Relaxed structures from a DFT study of the gas-phase silylation MoO2Br2 + SiHCl3 → MoO2(SiCl3)Br + HBr

They can include metastable forms and fragments. Learned potentials proposed many of the starting structures.

A free molecule (1 Br, 3 Cl, 1 Mo, 2 O and 1 Si atoms, singlet), relaxed in ωB97X-D3(BJ):
8
pbc="F F F"
Mo 0.855 0.929 -0.459
Br 2.197 -0.169 -2.093
Cl 0.236 -2.271 1.297
Si -0.811 -0.726 0.488
Cl -2.009 0.095 1.897
Cl -1.942 -1.428 -1.049
O 1.627 1.437 0.924
O -0.155 2.133 -1.004
